Relaxed surfaces of SCs2 (Fm-3m)

Miller indices refer to the conventional cell with roughly a = 8.1 Å. A slab's termination, or an adsorbate's site, needn't be the most stable one. Unless it was free, the lattice is the bulk crystal's, which may come from another functional.

A (111) slab (6 Cs and 3 S atoms), relaxed in r2SCAN:
9
Lattice="5.7702 0 0 -2.8851 4.9971 0 0 0 28.1583" pbc="T T F"
Cs 2.885 1.666 8.176
S 0 0 9.366
Cs 0 3.331 10.558
Cs 0 0 12.902
S 0 3.331 14.079
Cs 2.885 1.666 15.257
Cs 0 3.331 17.6
S 2.885 1.666 18.792
Cs 0 0 19.983

A (331) slab (16 Cs and 8 S atoms), relaxed in r2SCAN:
24
Lattice="5.7702 0 0 2.8851 12.5758 0 0 0 30.4207" pbc="T T F"
Cs 2.885 2.165 8.168
S 5.77 0.215 8.888
Cs 5.77 10.887 9.051
Cs 5.77 6.514 10.004
S 2.885 4.676 10.555
Cs 5.77 2.704 11.145
Cs 2.885 11.27 11.97
S 5.77 9.26 12.251
Cs 2.885 7.326 12.803
Cs 2.885 3.3 13.817
S 5.77 1.292 14.377
Cs 5.77 11.893 14.785
Cs 5.77 7.964 15.635
S 2.885 5.989 16.044
Cs 5.77 3.981 16.603
Cs 2.885 12.53 17.617
S 5.77 10.596 18.17
Cs 2.885 8.587 18.451
Cs 2.885 4.576 19.275
S 5.77 2.605 19.865
Cs 2.885 0.766 20.416
Cs 5.77 8.969 21.37
S 2.885 7.066 21.533
Cs 5.77 5.116 22.252

A (110) slab (20 Cs and 10 S atoms), relaxed in r2SCAN with the first 12 atoms held:
30
Lattice="5.7702 0 0 0 16.3205 0 0 0 30.8054" pbc="T T F"
S 0 0 13.96
Cs 2.885 2.04 13.96
Cs 2.885 6.12 13.96
S 0 8.16 13.96
Cs 2.885 10.2 13.96
Cs 2.885 14.28 13.96
Cs 0 2.04 16.845
S 2.885 4.08 16.845
Cs 0 6.12 16.845
Cs 0 10.2 16.845
S 2.885 12.24 16.845
Cs 0 14.28 16.845
Cs 2.885 6.145 8.2
Cs 2.885 10.176 8.201
S 0 8.162 8.442
Cs 0 2.179 11.027
Cs 0 14.143 11.026
S 2.885 4.057 11.091
Cs 0 6.127 11.147
Cs 0 10.193 11.148
S 2.885 12.264 11.096
Cs 2.885 2.047 19.658
Cs 2.885 6.113 19.658
S 0 8.183 19.715
S 0 16.297 19.71
Cs 2.885 10.061 19.778
Cs 2.885 14.418 19.78
S 2.885 4.079 22.363
Cs 0 2.064 22.604
Cs 0 6.096 22.606

A (211) slab (36 Cs and 18 S atoms), relaxed in r2SCAN:
54
Lattice="11.5403 0 0 0 14.134 0 0 0 31.3713" pbc="T T F"
Cs 0.024 2.761 8.151
Cs 0.003 10.366 8.191
S 11.531 13.761 8.687
Cs 2.98 6.051 9.722
Cs 8.553 6.056 9.718
Cs 8.601 12.712 9.849
Cs 2.93 12.699 9.853
S 2.689 9.371 10.142
S 8.838 9.38 10.108
S 0.009 4.59 11.1
S 5.76 4.797 11.426
Cs 5.77 8.494 11.391
Cs 5.775 1.36 11.606
Cs 11.538 1.057 11.737
Cs 11.525 8.148 11.7
Cs 2.834 3.589 13.041
Cs 8.709 3.613 12.996
S 2.992 0.005 13.144
S 8.552 0.031 13.197
Cs 8.686 10.599 13.317
Cs 2.856 10.553 13.362
Cs 5.748 5.954 14.715
Cs 0.026 5.889 14.786
Cs 0.025 12.906 14.91
Cs 5.749 12.915 14.914
S 5.799 9.432 14.973
S 11.512 9.402 15.076
S 8.684 4.732 16.296
S 2.856 4.702 16.398
Cs 2.906 1.219 16.458
Cs 8.63 1.228 16.461
Cs 8.629 8.245 16.586
Cs 2.908 8.18 16.656
Cs 5.799 3.581 18.01
Cs 11.509 3.535 18.055
S 0.103 14.103 18.174
S 5.663 14.128 18.227
Cs 5.821 10.545 18.33
Cs 11.487 10.521 18.376
Cs 8.658 13.077 19.634
Cs 8.67 5.986 19.672
Cs 2.88 12.774 19.765
S 2.895 9.337 19.945
Cs 2.885 5.64 19.981
S 8.646 9.544 20.272
S 5.966 4.763 21.229
S 11.358 4.754 21.263
Cs 0.054 1.422 21.523
Cs 5.725 1.435 21.518
Cs 5.676 8.083 21.65
Cs 0.102 8.078 21.654
S 8.665 0.373 22.684
Cs 8.652 3.768 23.181
Cs 8.632 11.373 23.221
